Relaxed point defects in Zn3As2Se6 (I-43m)

Each is one defect in a periodic cell, named by the atoms that it adds and removes. Nearby atoms may have rearranged, and its site needn't be the most stable one. Unless it was free, the lattice is the bulk crystal's, which may come from another functional.

Cu in place of one Zn atom (As12CuSe36Zn17, charge +1, atomic moments summing to 1.5 μB), relaxed in r2SCAN+rVV10:
66
Lattice="0 -10.5217 0 0 0 10.5217 -15.7825 -5.2608 5.2608" pbc="T T T"
Se -1.173 -3.67 1.162
Se -4.1 -6.449 1.594
As -2.495 -8.039 2.473
Zn -5.256 -10.513 2.636
As -7.775 -7.78 2.769
As -2.761 -2.773 2.767
Se -9.386 -9.389 3.637
Se -1.163 -1.19 3.681
Se -12.103 -6.405 4.04
Se -6.442 -12.105 4.097
Se -4.074 -8.918 4.089
Se -1.586 -6.431 4.052
Se -8.912 -4.079 4.095
Cu -13.189 -10.508 5.182
Zn -10.537 -7.893 5.199
Zn -10.502 -13.175 5.293
Zn -7.92 -10.526 5.268
Zn -2.624 -10.52 5.262
Zn -0.012 -7.871 5.251
Zn -0.01 -2.656 5.275
Se -14.524 -12.086 6.43
Se -6.442 -8.939 6.425
Se -8.944 -6.485 6.421
Se -4.062 -1.62 6.428
Se -12.103 -4.109 6.461
Se -1.555 -4.097 6.508
Se -11.888 -9.281 6.736
Se -1.163 -9.335 6.847
Se -9.394 -11.671 6.877
As -7.766 -2.745 7.737
As -13.381 -7.689 7.785
As -2.751 -7.743 7.764
Zn -15.767 -10.524 7.868
Zn -5.243 -10.534 7.869
Zn -10.498 -5.295 7.894
As -12.95 -13.018 8.047
As -8.026 -8.063 8.034
As -2.493 -2.482 8.062
Se -14.603 -14.578 8.906
Se -6.435 -6.45 8.898
Se -4.091 -4.085 8.927
Se -6.85 -11.697 9.332
Se -3.657 -9.356 9.336
Se -11.705 -6.885 9.342
Se -9.342 -3.679 9.332
Se -14.187 -9.358 9.352
Se -1.164 -6.87 9.386
Zn -5.266 -7.898 10.507
Zn -13.129 -5.257 10.505
Zn -7.86 -5.257 10.506
Zn -2.644 -5.267 10.525
Zn -5.259 -2.63 10.523
Se -11.692 -14.171 11.67
Se -14.181 -11.695 11.705
Se -3.656 -11.691 11.699
Se -6.861 -9.354 11.696
Se -9.335 -6.84 11.687
Se -14.597 -6.443 12.109
Se -6.433 -4.082 12.124
As -8.017 -12.999 13.015
As -12.972 -8.018 12.989
Zn -10.484 -5.228 13.13
Zn -15.737 -10.54 13.219
As -13.336 -13.358 13.255
Se -11.816 -11.778 14.264
Se -14.577 -8.87 14.623

Cu in place of one Zn atom (As12CuSe36Zn17, charge +3), relaxed in r2SCAN+rVV10:
66
Lattice="0 -10.5217 0 0 0 10.5217 -15.7825 -5.2608 5.2608" pbc="T T T"
Se -1.175 -3.672 1.217
Se -4.117 -6.487 1.583
Zn -5.29 -10.523 2.606
As -2.501 -7.998 2.562
As -7.804 -7.806 2.718
Zn -0.055 -5.239 2.727
As -2.77 -2.748 2.794
Se -9.435 -9.404 3.577
Se -1.14 -1.181 3.684
Se -6.445 -12.108 4.098
Se -4.09 -8.968 4.104
Se -8.926 -4.147 4.12
Se -1.665 -6.374 4.177
Cu -13.322 -10.553 5.082
Zn -10.564 -7.917 5.149
Zn -7.95 -10.505 5.205
Zn -10.464 -13.215 5.339
Zn -2.597 -10.535 5.287
Zn -0.028 -7.825 5.298
Se -6.442 -8.939 6.369
Se -9.021 -6.497 6.41
Se -4.029 -1.667 6.42
Se -14.617 -12.038 6.503
Se -12.166 -4.069 6.46
Se -12.003 -9.294 6.602
Se -1.455 -4.065 6.616
Se -9.378 -11.652 6.86
Se -1.15 -9.333 6.868
As -13.467 -7.691 7.736
As -7.753 -2.74 7.706
Zn -5.233 -10.54 7.811
As -2.73 -7.738 7.781
Zn -10.528 -5.23 7.888
As -7.98 -8.028 7.989
As -12.971 -12.961 8.052
As -2.487 -2.448 8.122
Se -14.613 -14.519 8.942
Se -6.395 -6.436 8.879
Se -4.063 -4.083 8.973
Se -6.812 -11.711 9.294
Se -3.661 -9.38 9.297
Se -11.751 -6.886 9.252
Se -9.321 -3.659 9.324
Se -14.157 -9.35 9.377
Se -1.162 -6.906 9.449
Zn -5.272 -7.95 10.489
Zn -15.775 -7.897 10.538
Zn -13.108 -5.249 10.498
Zn -7.824 -5.242 10.488
Zn -5.227 -2.599 10.545
Zn -2.62 -5.268 10.568
Se -9.324 -6.838 11.626
Se -11.668 -14.156 11.658
Se -3.625 -11.655 11.712
Se -6.886 -9.382 11.654
Se -14.164 -11.673 11.757
Se -14.576 -6.428 12.112
Se -6.399 -4.084 12.123
As -12.979 -8.033 12.989
As -8.006 -13.06 13.056
Zn -10.477 -5.249 13.081
As -13.317 -13.385 13.256
Zn -15.694 -10.601 13.33
Se -11.819 -11.813 14.331
Se -12.11 -6.396 14.527
Se -14.618 -8.806 14.663

Cu in place of one Zn atom (As12CuSe36Zn17, charge +2, atomic moments summing to 0.7 μB), relaxed in r2SCAN+rVV10:
66
Lattice="0 -10.5217 0 0 0 10.5217 -15.7825 -5.2608 5.2608" pbc="T T T"
Se -1.202 -3.672 1.161
Se -4.116 -6.478 1.592
As -2.49 -8.04 2.482
Zn -5.261 -10.503 2.64
Zn -0.004 -5.261 2.58
As -7.783 -7.793 2.761
As -2.766 -2.764 2.782
Se -9.4 -9.399 3.63
Se -1.143 -1.197 3.687
Se -6.437 -12.098 4.113
Se -4.064 -8.919 4.1
Se -1.595 -6.41 4.052
Se -8.918 -4.1 4.106
Cu -13.295 -10.521 5.198
Zn -10.515 -7.876 5.177
Zn -10.477 -13.203 5.334
Zn -7.934 -10.525 5.273
Zn -2.592 -10.509 5.259
Zn -0.013 -7.827 5.262
Zn -0.003 -2.687 5.274
Se -14.613 -12.143 6.406
Se -6.445 -8.94 6.419
Se -8.96 -6.464 6.426
Se -4.035 -1.606 6.428
Se -12.13 -4.108 6.467
Se -1.551 -4.098 6.528
Se -11.941 -9.252 6.656
Se -1.138 -9.322 6.848
Se -9.409 -11.66 6.892
As -7.776 -2.733 7.749
As -2.757 -7.753 7.751
As -13.416 -7.678 7.768
Zn -5.248 -10.529 7.87
Zn -10.513 -5.266 7.904
As -12.971 -12.985 8.019
As -8.016 -8.045 8.025
As -2.486 -2.467 8.079
Se -14.597 -14.544 8.929
Se -6.417 -6.46 8.913
Se -4.103 -4.064 8.928
Se -6.843 -11.696 9.336
Se -14.184 -9.381 9.318
Se -3.639 -9.375 9.325
Se -11.717 -6.891 9.312
Se -1.191 -6.853 9.38
Se -9.341 -3.673 9.353
Zn -5.26 -7.945 10.502
Zn -7.845 -5.254 10.51
Zn -2.675 -5.267 10.529
Zn -13.098 -5.243 10.5
Zn -5.241 -2.607 10.545
Se -11.696 -14.148 11.697
Se -14.168 -11.663 11.734
Se -3.643 -11.668 11.717
Se -6.872 -9.37 11.694
Se -9.331 -6.843 11.673
Se -14.57 -6.471 12.093
Se -6.41 -4.086 12.132
As -7.994 -13.019 13.04
As -12.958 -8.045 13.008
Zn -10.481 -5.235 13.115
Zn -15.732 -10.533 13.249
As -13.37 -13.37 13.268
Se -11.876 -11.807 14.358
Se -14.618 -8.825 14.641
Se -12.107 -6.399 14.55

Cu in place of one Zn atom (As24CuSe72Zn35, charge -1), relaxed in r2SCAN+rVV10:
132
Lattice="-10.5217 0 10.5217 -10.5217 0 -10.5217 -5.2608 -15.7825 -5.2608" pbc="T T T"
As -13.049 -12.981 -13.044
Se -14.614 -14.618 -12.106
Se -14.185 -9.346 -11.7
Se -11.693 -6.85 -11.69
Zn -18.406 -15.78 -10.52
Zn -13.157 -15.779 -10.526
Zn -15.787 -13.152 -10.533
Zn -15.774 -7.9 -10.527
Zn -13.149 -5.271 -10.528
Se -11.702 -14.19 -9.337
Se -14.187 -11.706 -9.341
Se -17.376 -9.341 -9.343
Se -9.337 -6.86 -9.337
Se -11.705 -3.668 -9.338
Se -16.962 -14.597 -8.924
Se -14.604 -6.439 -8.924
As -18.574 -13.014 -8.028
As -13.008 -8.037 -8.04
As -8.043 -2.476 -8.036
Zn -21.046 -15.771 -7.888
Zn -15.788 -10.529 -7.895
Zn -10.521 -5.264 -7.892
As -13.302 -13.301 -7.746
As -18.27 -7.751 -7.738
As -13.304 -2.784 -7.745
Se -11.7 -11.704 -6.859
Se -19.867 -9.345 -6.867
Se -9.333 -9.344 -6.853
Se -11.705 -1.187 -6.86
Se -19.451 -14.605 -6.428
Se -8.932 -14.599 -6.44
Se -16.968 -12.121 -6.44
Se -14.603 -8.932 -6.442
Se -12.118 -6.443 -6.438
Se -8.929 -4.077 -6.44
Se -6.441 -1.595 -6.441
Zn -21.081 -13.129 -5.282
Zn -10.521 -13.148 -5.254
Zn -18.429 -10.527 -5.264
Zn -13.149 -10.526 -5.262
Zn -7.877 -10.527 -5.259
Zn -10.513 -7.893 -5.262
Zn -10.527 -2.633 -5.259
Se -22.649 -14.606 -4.088
Se -12.118 -14.607 -4.079
Se -14.602 -12.119 -4.08
Se -16.97 -8.932 -4.082
Se -6.439 -8.924 -4.075
Se -19.453 -6.443 -4.096
Se -8.927 -6.44 -4.076
Se -12.124 -4.086 -4.081
Se -14.604 -1.59 -4.08
Se -19.868 -11.706 -3.661
Se -9.336 -11.7 -3.664
Se -22.241 -9.376 -3.686
Se -11.699 -9.341 -3.666
Se -9.342 -1.183 -3.663
As -18.272 -13.298 -2.783
As -7.727 -13.289 -2.775
As -13.301 -7.747 -2.778
As -18.268 -2.779 -2.779
As -7.751 -2.781 -2.774
Zn -21.057 -15.768 -2.638
Zn -10.517 -15.781 -2.624
Zn -15.79 -10.524 -2.628
Zn -5.231 -10.543 -2.649
Zn -21.047 -5.275 -2.635
Zn -10.524 -5.263 -2.631
Zn -5.262 -0.002 -2.626
As -13.008 -13.01 -2.48
As -18.576 -8.034 -2.496
As -8.034 -8.046 -2.484
As -13.011 -2.481 -2.487
As -2.484 -2.486 -2.484
Se -14.602 -14.605 -1.59
Se -16.968 -6.446 -1.599
Se -6.44 -6.443 -1.596
Se -14.602 -4.081 -1.599
Se -4.082 -4.085 -1.6
Se -19.861 -14.191 -1.178
Se -9.332 -14.186 -1.182
Se -17.378 -11.708 -1.177
Se -6.864 -11.69 -1.173
Se -14.189 -9.341 -1.183
Se -11.702 -6.859 -1.182
Se -19.864 -3.672 -1.186
Se -9.342 -3.671 -1.174
Se -17.385 -1.179 -1.181
Se -6.862 -1.183 -1.177
Zn -18.405 -15.778 0
Zn -13.142 -15.779 0.008
Zn -15.766 -13.137 0.014
Zn -15.787 -7.891 0.007
Zn -18.411 -5.263 -0.001
Zn -13.158 -5.267 0.002
Zn -7.888 -5.269 0.001
Zn -15.787 -2.631 -0.005
Zn -5.261 -2.639 -0.005
Se -11.69 -14.193 1.169
Se -14.182 -11.691 1.184
Se -17.383 -9.354 1.175
Se -9.339 -6.861 1.179
Se -11.701 -3.667 1.177
Se -14.193 -1.183 1.183
Se -3.67 -1.186 1.18
Se -16.958 -14.599 1.596
Se -14.615 -6.428 1.583
Se -16.966 -4.074 1.599
Se -6.437 -4.084 1.597
As -18.557 -13.001 2.484
As -13.05 -8.064 2.522
As -8.038 -2.488 2.481
Zn -10.536 -5.279 2.632
Zn -15.752 -10.493 2.656
As -13.265 -13.264 2.8
As -18.249 -7.754 2.774
As -13.299 -2.782 2.773
Se -11.719 -11.67 3.687
Se -11.701 -1.185 3.663
Se -16.959 -12.123 4.073
Se -14.596 -8.941 4.122
Se -12.124 -6.441 4.086
Se -8.932 -4.082 4.074
Se -6.441 -1.601 4.078
Cu -13.156 -10.521 5.262
Zn -10.556 -7.923 5.273
Zn -10.525 -2.636 5.263
Se -14.598 -12.097 6.407
Se -12.125 -4.085 6.439
Se -14.601 -1.594 6.44
Se -9.342 -1.181 6.853
As -13.266 -7.779 7.72

Cu in place of one Zn atom (As24CuSe72Zn35, atomic moments summing to 0.8 μB), relaxed in r2SCAN+rVV10:
132
Lattice="-10.5217 0 10.5217 -10.5217 0 -10.5217 -5.2608 -15.7825 -5.2608" pbc="T T T"
Se -14.612 -14.592 -12.135
Se -14.19 -9.351 -11.757
Zn -13.158 -15.774 -10.533
Zn -15.787 -13.141 -10.536
Zn -13.152 -5.275 -10.535
Se -14.191 -11.693 -9.35
Se -17.387 -9.356 -9.356
Se -11.705 -3.671 -9.351
Se -11.706 -14.183 -9.346
Se -16.957 -14.592 -8.933
Se -14.606 -6.459 -8.946
As -18.563 -13.007 -8.036
As -8.054 -13.005 -8.047
As -13.01 -8.042 -8.036
As -8.04 -2.491 -8.04
Zn -15.788 -10.522 -7.896
Zn -10.529 -5.264 -7.895
As -13.308 -13.293 -7.755
As -18.269 -7.755 -7.76
As -13.303 -2.78 -7.754
As -7.757 -7.743 -7.74
Se -11.708 -11.702 -6.863
Se -19.871 -9.345 -6.869
Se -9.359 -9.342 -6.864
Se -11.702 -1.185 -6.866
Se -19.429 -14.613 -6.437
Se -8.937 -14.602 -6.446
Se -16.967 -12.117 -6.441
Se -6.468 -12.125 -6.439
Se -14.61 -8.927 -6.442
Se -12.128 -6.438 -6.442
Se -8.93 -4.086 -6.443
Se -6.449 -1.599 -6.439
Zn -10.534 -13.155 -5.265
Zn -18.424 -10.522 -5.263
Zn -13.156 -10.523 -5.265
Zn -7.912 -10.524 -5.265
Zn -10.528 -7.888 -5.264
Zn -10.528 -2.636 -5.264
Zn -13.146 -0.003 -5.261
Zn -21.017 -13.185 -5.231
Se -22.643 -14.624 -4.086
Se -12.126 -14.61 -4.08
Se -14.608 -12.12 -4.083
Se -16.965 -8.929 -4.083
Se -6.47 -8.919 -4.09
Se -19.429 -6.426 -4.078
Se -8.935 -6.438 -4.081
Se -12.127 -4.085 -4.085
Se -14.602 -1.595 -4.076
Se -4.086 -1.594 -4.087
Se -22.307 -9.313 -3.811
Se -19.872 -11.689 -3.652
Se -9.359 -11.705 -3.665
Se -11.705 -9.342 -3.668
Se -9.35 -1.175 -3.675
As -18.274 -13.282 -2.763
As -7.756 -13.3 -2.784
As -13.304 -7.752 -2.773
As -18.271 -2.778 -2.778
As -7.754 -2.772 -2.781
Zn -5.258 -10.537 -2.693
Zn -10.521 -15.781 -2.628
As -23.564 -12.987 -2.552
Zn -15.788 -10.526 -2.628
Zn -21.044 -5.26 -2.634
Zn -10.53 -5.261 -2.633
Zn -15.781 0.001 -2.621
Zn -5.27 0 -2.634
As -13.007 -13.003 -2.488
As -18.558 -8.039 -2.487
As -8.055 -8.037 -2.482
As -13.009 -2.492 -2.481
As -2.493 -2.48 -2.486
Se -14.6 -14.588 -1.574
Se -16.956 -6.451 -1.588
Se -6.447 -6.444 -1.603
Se -14.605 -4.094 -1.592
Se -4.085 -4.083 -1.599
Se -19.867 -14.185 -1.173
Se -9.341 -14.188 -1.173
Se -17.383 -11.689 -1.163
Se -6.853 -11.694 -1.205
Se -14.189 -9.351 -1.175
Se -22.225 -6.878 -1.209
Se -11.702 -6.864 -1.18
Se -19.863 -3.668 -1.177
Se -9.348 -3.664 -1.183
Se -17.381 -1.185 -1.177
Se -6.865 -1.179 -1.181
Zn -18.408 -15.78 0
Zn -13.141 -15.773 0.014
Zn -15.774 -13.128 0.021
Zn -15.78 -7.901 0.013
Zn -5.265 -7.913 -0.021
Zn -18.409 -5.262 0.001
Zn -13.151 -5.273 0.007
Zn -7.886 -5.255 -0.003
Zn -15.786 -2.64 0
Zn -5.266 -2.63 -0.003
Se -11.696 -14.169 1.207
Se -14.181 -11.69 1.231
Se -17.369 -9.346 1.205
Se -19.867 -6.858 1.173
Se -9.344 -6.851 1.174
Se -11.707 -3.66 1.174
Se -14.196 -1.181 1.18
Se -3.669 -1.178 1.176
Se -16.965 -14.595 1.598
Se -14.604 -6.454 1.613
Se -16.959 -4.088 1.603
Se -6.439 -4.077 1.601
As -8.037 -2.479 2.489
As -13.032 -8.057 2.55
Zn -10.524 -5.253 2.623
Zn -15.784 -0.001 2.638
Zn -15.774 -10.509 2.685
As -13.312 -13.318 2.815
As -13.3 -2.774 2.775
Se -11.702 -1.174 3.657
Se -11.766 -11.724 3.792
Se -12.121 -6.415 4.085
Se -8.933 -4.075 4.081
Se -6.439 -1.594 4.088
Se -14.648 -8.898 4.161
Zn -10.492 -7.849 5.23
Cu -13.239 -10.529 5.253
Zn -10.527 -2.621 5.261
Se -14.656 -12.148 6.357
Se -12.121 -4.076 6.44
Se -9.342 -1.174 6.86
As -13.325 -7.721 7.705
